Relaxed surfaces of HgBeCuGaTe4 (I-4)

Miller indices refer to the conventional cell with roughly a = 6.1 Å, c = 11.9 Å. A slab's termination, or an adsorbate's site, needn't be the most stable one. Unless it was free, the lattice is the bulk crystal's, which may come from another functional.

A (110) slab (3 Be, 3 Cu, 3 Ga, 3 Hg and 12 Te atoms), relaxed in r2SCAN+rVV10 with the first 8 atoms held:
24
Lattice="7.3218 0 0 -2.2957 6.9526 0 0 0 25.2492" pbc="T T F"
Te 2.418 5.918 11.42
Hg 0 0 11.463
Te 0.165 2.801 11.507
Be 2.513 3.476 11.463
Te 3.76 2.628 13.386
Ga 3.661 0 13.608
Cu -1.148 3.476 13.608
Te -1.1 6.034 13.83
Te 2.586 6.423 6.887
Te -0.173 2.501 7.12
Be 6.925 0.188 7.742
Hg 2.227 3.879 7.693
Te -1.013 6.122 9.081
Cu 1.492 6.884 9.186
Ga 6.142 3.495 9.327
Te 3.716 2.498 9.579
Te -0.016 2.447 15.665
Te 2.693 6.241 15.761
Be -2.279 6.949 15.802
Hg 2.655 3.397 15.876
Cu 3.331 0.319 17.346
Ga 5.804 3.695 17.364
Te -1.211 6.208 17.874
Te 3.716 2.588 18.355

A (102) slab (5 Be, 5 Cu, 5 Ga, 5 Hg and 20 Te atoms), relaxed in r2SCAN+rVV10 with the first 8 atoms held:
40
Lattice="6.0663 0 0 0 16.9716 0 0 0 23.0062" pbc="T T F"
Te 1.643 4.126 11.372
Te 1.329 16.844 11.449
Ga 3.033 1.887 11.52
Be 3.033 6.13 11.52
Cu 3.033 10.373 11.52
Hg 3.033 14.616 11.52
Te 1.704 8.178 11.626
Te 1.391 12.343 11.634
Te 1.238 4.267 6.967
Te 1.671 8.462 6.972
Te 1.475 12.41 7.219
Te 1.155 16.612 7.198
Hg 2.539 1.907 7.772
Ga 2.602 6.214 7.821
Be 2.644 10.462 7.845
Cu 2.539 14.625 7.859
Te 4.637 14.774 9.233
Cu 0.131 3.993 9.292
Hg 0.041 8.317 9.348
Be 0.029 16.757 9.31
Te 4.407 10.531 9.391
Ga 0.022 12.603 9.36
Te 4.744 1.865 9.472
Te 4.496 6 9.547
Te 4.72 10.44 13.473
Te 4.35 6.138 13.581
Te 4.469 1.769 13.716
Ga 6.052 8.139 13.672
Be 0.008 12.458 13.675
Te 4.794 14.564 13.718
Cu 0.075 16.768 13.703
Hg 0.228 4.066 13.867
Ga 2.64 14.68 15.114
Be 2.652 1.836 15.241
Hg 2.643 10.132 15.225
Cu 2.482 5.933 15.276
Te 1.281 12.581 15.763
Te 1.499 16.817 15.878
Te 1.166 7.974 15.988
Te 1.664 3.74 16.202

A (001) slab (3 Be, 3 Cu, 3 Ga, 3 Hg and 12 Te atoms), relaxed in r2SCAN+rVV10 with the first 14 atoms held:
24
Lattice="6.0663 0 0 0 6.0663 0 0 0 32.0611" pbc="T T F"
Te 4.737 1.391 11.556
Te 1.329 4.676 11.556
Be 0 0 13.064
Hg 3.033 3.033 13.064
Te 1.391 1.329 14.571
Te 4.676 4.737 14.571
Cu 3.033 0 16.031
Ga 0 3.033 16.031
Te 4.362 1.643 17.49
Te 1.704 4.424 17.49
Hg 0 0 18.997
Be 3.033 3.033 18.997
Te 1.643 1.704 20.505
Te 4.424 4.362 20.505
Hg 0 0 8.243
Te 1.846 1.816 8.546
Te 4.22 4.25 8.546
Cu 0 3.033 10.003
Ga 3.033 0 10.105
Ga 3.033 0 21.956
Cu 0 3.033 22.033
Be 0 0 23.517
Te 4.48 1.566 23.551
Te 1.586 4.501 23.551
